Relaxed structures from a DFT study of Ti(N(CH3)2)3(NH3)Cp adsorbed on N/Ti-terminated TiN(100)

They can include metastable forms and reference structures, such as a clean host or a free molecule. Learned potentials proposed many of the starting structures, and made any amorphous part.

A slab (C11H26N64Ti61, net moment 0.1 μB), relaxed in rev-vdW-DF2 with the first 60 atoms held:
162
Lattice="12.3329 0 0 -5.8037 10.882 0 0 0 27.5" pbc="T T F"
N 0.01 0 6
Ti 7.627 0.363 6
N 2.912 0.726 6
Ti 10.529 1.088 6
N 5.814 1.451 6
Ti 1.098 1.814 6
N 8.716 2.176 6
Ti 4 2.539 6
N -0.715 2.902 6
Ti 6.902 3.265 6
N 2.186 3.627 6
Ti 9.804 3.99 6
N 5.088 4.353 6
Ti 0.373 4.715 6
N 7.99 5.078 6
Ti 3.275 5.441 6
N -1.441 5.804 6
Ti 6.177 6.167 6
N 1.461 6.529 6
Ti -3.255 6.892 6
N 4.363 7.255 6
Ti -0.353 7.617 6
N 7.265 7.98 6
Ti 2.549 8.343 6
N -2.166 8.706 6
Ti 5.451 9.068 6
N 0.736 9.431 6
Ti -3.98 9.794 6
N 3.637 10.156 6
Ti -1.078 10.519 6
Ti 0.01 0 8.115
N 7.627 0.363 8.115
Ti 2.912 0.726 8.115
N 10.529 1.088 8.115
Ti 5.814 1.451 8.115
N 1.098 1.814 8.115
Ti 8.716 2.176 8.115
N 4 2.539 8.115
Ti -0.715 2.902 8.115
N 6.902 3.265 8.115
Ti 2.186 3.627 8.115
N 9.804 3.99 8.115
Ti 5.088 4.353 8.115
N 0.373 4.715 8.115
Ti 7.99 5.078 8.115
N 3.275 5.441 8.115
Ti -1.441 5.804 8.115
N 6.177 6.167 8.115
Ti 1.461 6.529 8.115
N -3.255 6.892 8.115
Ti 4.363 7.255 8.115
N -0.353 7.617 8.115
Ti 7.265 7.98 8.115
N 2.549 8.343 8.115
Ti -2.166 8.706 8.115
N 5.451 9.068 8.115
Ti 0.736 9.431 8.115
N -3.98 9.794 8.115
Ti 3.637 10.156 8.115
N -1.078 10.519 8.115
Ti 7.652 0.349 10.229
N 2.909 0.726 10.235
Ti 10.541 1.052 10.235
N 5.818 1.447 10.242
Ti 1.082 1.783 10.225
N 8.72 2.174 10.236
Ti 3.997 2.541 10.22
N -0.716 2.895 10.24
Ti 6.898 3.265 10.219
N 2.185 3.628 10.244
Ti 9.809 3.986 10.222
N 5.087 4.354 10.235
Ti 0.374 4.718 10.219
N 7.987 5.08 10.242
Ti 3.291 5.47 10.218
N -1.439 5.802 10.242
Ti 6.153 6.187 10.226
N 1.467 6.535 10.238
Ti -3.254 6.891 10.225
Ti -0.347 7.612 10.219
Ti 2.588 8.348 10.241
N -2.168 8.706 10.241
N 0.74 9.428 10.245
Ti -4.006 9.803 10.222
Ti -1.083 10.523 10.219
N 4.367 7.266 10.271
N 7.254 7.986 10.272
N 3.638 10.156 10.265
N -5.8 10.873 10.262
Ti 5.428 9.085 10.419
Ti 2.928 0.728 12.23
Ti 5.81 1.451 12.229
Ti 8.707 2.193 12.229
Ti -0.711 2.921 12.228
Ti 2.191 3.623 12.223
Ti 5.096 4.335 12.23
Ti 7.997 5.064 12.227
Ti -1.442 5.803 12.238
Ti 1.445 6.522 12.229
Ti -2.15 8.703 12.225
Ti 0.718 9.429 12.235
N 7.594 0.377 12.338
N 10.534 1.119 12.336
N 1.116 1.834 12.348
N 3.268 5.414 12.323
N 6.192 6.15 12.34
Ti 7.301 7.957 12.276
N -3.959 9.786 12.325
Ti 0.028 0.017 12.428
N 3.999 2.539 12.39
N 6.903 3.264 12.393
N 9.808 3.99 12.394
N 0.378 4.715 12.391
N -3.255 6.891 12.419
N -0.353 7.614 12.391
N 2.522 8.337 12.371
Ti 3.602 10.179 12.425
N -1.08 10.516 12.393
Ti 4.351 7.226 12.45
N 5.452 9.069 12.57
H 9.627 1.651 14.435
N 0.244 0.071 14.601
N 4.308 6.937 14.575
H 2.159 7.064 14.583
Ti 5.302 9.27 14.626
N 3.444 10.429 14.606
H 2.269 0.715 14.723
H 4.83 4.876 14.746
H 6.216 5.985 14.72
H -3.739 9.828 14.659
H 7.941 1.198 14.819
H 11.27 1.744 14.788
H 1.358 10.055 14.82
H 2.825 5.444 14.863
C 9.005 0.944 14.997
H 0.66 2.117 14.98
H 7.736 7.547 15.001
C 5.19 5.884 15.081
C 2.986 6.521 15.07
H 2.415 8.645 15.104
C -4.18 10.746 15.056
C -0.125 1.365 15.197
C 2.333 9.715 15.245
N 7.019 8.108 15.473
H 9.193 1.119 16.074
H 7.501 8.781 16.084
H 5.187 5.843 16.189
H 2.879 6.654 16.163
H 6.548 7.499 16.165
H -4.116 10.743 16.162
H -0.227 1.301 16.295
H 2.289 9.927 16.33
H 4.63 10.718 16.885
H 3.623 8.226 17.087
C 5.191 9.83 17.169
C 4.623 8.534 17.374
C 6.422 9.866 17.898
H -5.272 10.738 18.031
C 5.518 7.779 18.152
H 5.363 6.757 18.499
C 6.623 8.611 18.484
H 7.474 8.322 19.1

A slab (C11H26N64Ti61), relaxed in rev-vdW-DF2 with the first 60 atoms held:
162
Lattice="12.3329 0 0 -5.8037 10.882 0 0 0 27.5" pbc="T T F"
N 0.01 0 6
Ti 7.627 0.363 6
N 2.912 0.726 6
Ti 10.529 1.088 6
N 5.814 1.451 6
Ti 1.098 1.814 6
N 8.716 2.176 6
Ti 4 2.539 6
N -0.715 2.902 6
Ti 6.902 3.265 6
N 2.186 3.627 6
Ti 9.804 3.99 6
N 5.088 4.353 6
Ti 0.373 4.715 6
N 7.99 5.078 6
Ti 3.275 5.441 6
N -1.441 5.804 6
Ti 6.177 6.167 6
N 1.461 6.529 6
Ti -3.255 6.892 6
N 4.363 7.255 6
Ti -0.353 7.617 6
N 7.265 7.98 6
Ti 2.549 8.343 6
N -2.166 8.706 6
Ti 5.451 9.068 6
N 0.736 9.431 6
Ti -3.98 9.794 6
N 3.637 10.156 6
Ti -1.078 10.519 6
Ti 0.01 0 8.115
N 7.627 0.363 8.115
Ti 2.912 0.726 8.115
N 10.529 1.088 8.115
Ti 5.814 1.451 8.115
N 1.098 1.814 8.115
Ti 8.716 2.176 8.115
N 4 2.539 8.115
Ti -0.715 2.902 8.115
N 6.902 3.265 8.115
Ti 2.186 3.627 8.115
N 9.804 3.99 8.115
Ti 5.088 4.353 8.115
N 0.373 4.715 8.115
Ti 7.99 5.078 8.115
N 3.275 5.441 8.115
Ti -1.441 5.804 8.115
N 6.177 6.167 8.115
Ti 1.461 6.529 8.115
N -3.255 6.892 8.115
Ti 4.363 7.255 8.115
N -0.353 7.617 8.115
Ti 7.265 7.98 8.115
N 2.549 8.343 8.115
Ti -2.166 8.706 8.115
N 5.451 9.068 8.115
Ti 0.736 9.431 8.115
N -3.98 9.794 8.115
Ti 3.637 10.156 8.115
N -1.078 10.519 8.115
Ti 7.621 0.365 10.221
N 2.908 0.721 10.248
Ti 10.533 1.087 10.221
N 5.811 1.453 10.247
Ti 1.099 1.81 10.223
N 8.715 2.175 10.245
Ti 4.001 2.541 10.224
N -0.714 2.901 10.248
Ti 6.901 3.271 10.231
N 2.189 3.627 10.248
Ti 9.803 3.99 10.223
N 5.091 4.358 10.249
Ti 0.377 4.711 10.22
N 7.991 5.08 10.216
Ti 3.281 5.445 10.227
N -1.443 5.806 10.244
Ti 6.185 6.185 10.247
N 1.46 6.529 10.244
Ti -3.276 6.901 10.243
N 4.365 7.255 10.237
Ti -0.357 7.621 10.224
Ti 2.552 8.341 10.223
N -2.17 8.704 10.246
Ti 5.468 9.052 10.239
N 0.734 9.431 10.247
Ti -3.992 9.773 10.236
N 3.64 10.155 10.243
Ti -1.083 10.518 10.225
N -5.794 10.878 10.247
N 7.264 7.98 10.273
Ti 0.009 0.001 12.247
Ti 2.913 0.732 12.238
Ti 5.814 1.45 12.242
Ti 8.719 2.169 12.236
Ti -0.715 2.898 12.242
Ti 2.182 3.627 12.242
Ti 5.08 4.354 12.25
Ti 8.002 5.065 12.212
Ti -1.426 5.8 12.23
Ti 1.46 6.529 12.236
Ti 4.359 7.261 12.248
Ti -2.166 8.708 12.248
Ti 0.733 9.431 12.24
Ti 3.631 10.164 12.23
N 7.627 0.363 12.396
N 10.527 1.087 12.397
N 1.098 1.814 12.395
N 3.999 2.54 12.399
N 6.904 3.262 12.399
N 9.809 3.987 12.399
N 0.373 4.715 12.394
N 3.268 5.438 12.383
N 6.174 6.157 12.386
N -3.244 6.884 12.39
N -0.352 7.615 12.398
Ti 7.255 7.973 12.401
N 2.541 8.345 12.377
N 5.443 9.075 12.378
N -3.978 9.803 12.362
N -1.079 10.521 12.396
H 7.192 4.799 14.341
H 8.253 6.127 14.288
H 4.368 6.519 14.481
H 4.06 8.319 14.533
H -3.057 9.105 14.547
H -5.033 10.224 14.728
N 7.879 5.359 14.872
N 7.421 8.099 14.907
H 5.731 9.398 14.954
H 5.344 2.635 15.146
H -2.876 7.409 15.087
C 4.035 7.369 15.108
H 8.649 4.75 15.158
C -3.489 8.315 15.207
C 6.785 9.38 15.246
H 2.963 7.187 15.337
H 6.987 3.235 15.429
H 3.43 3.895 15.604
C 5.956 3.293 15.798
N 5.404 4.647 15.828
H -3.332 8.696 16.237
C 4.035 4.488 16.321
Ti 6.455 6.353 16.293
N 4.842 7.452 16.307
H 6.855 9.612 16.33
H 3.541 5.448 16.487
H 4.1 9.404 16.638
H 5.944 2.825 16.808
C 4.268 8.452 17.183
H 4.013 3.931 17.284
H -3.065 6.99 17.457
H 8.529 4.403 17.551
H 3.276 8.128 17.564
C 8.312 6.617 17.808
C 7.929 5.253 17.868
H 4.912 8.674 18.041
C 7.233 7.397 18.289
C 6.614 5.186 18.382
H 7.214 8.482 18.361
H 6.028 4.283 18.532
C 6.183 6.507 18.644
H 5.209 6.777 19.039
